Relaxed crystal structures

GaAl3 (Pm-3m), relaxed in r2SCAN+rVV10:
{"group": "Pm-3m", "cell": {"a": 4.004}, "sites": [["Ga", "1a", 0, 0, 0], ["Al", "3c", 0, 0.5, 0.5]]}

In3S2 (R-3m), relaxed in r2SCAN+rVV10:
{"group": "R-3m", "cell": {"a": 3.881, "c": 27.954}, "sites": [["In", "3a", 0, 0, 0], ["In", "6c", 0, 0, 0.2058], ["S", "6c", 0, 0, 0.4094]]}

In2Te (R-3m), relaxed in r2SCAN+rVV10:
{"group": "R-3m", "cell": {"a": 4.249, "c": 34.783}, "sites": [["In", "6c", 0, 0, 0.1387], ["In", "6c", 0, 0, 0.3037], ["Te", "6c", 0, 0, 0.4198]]}
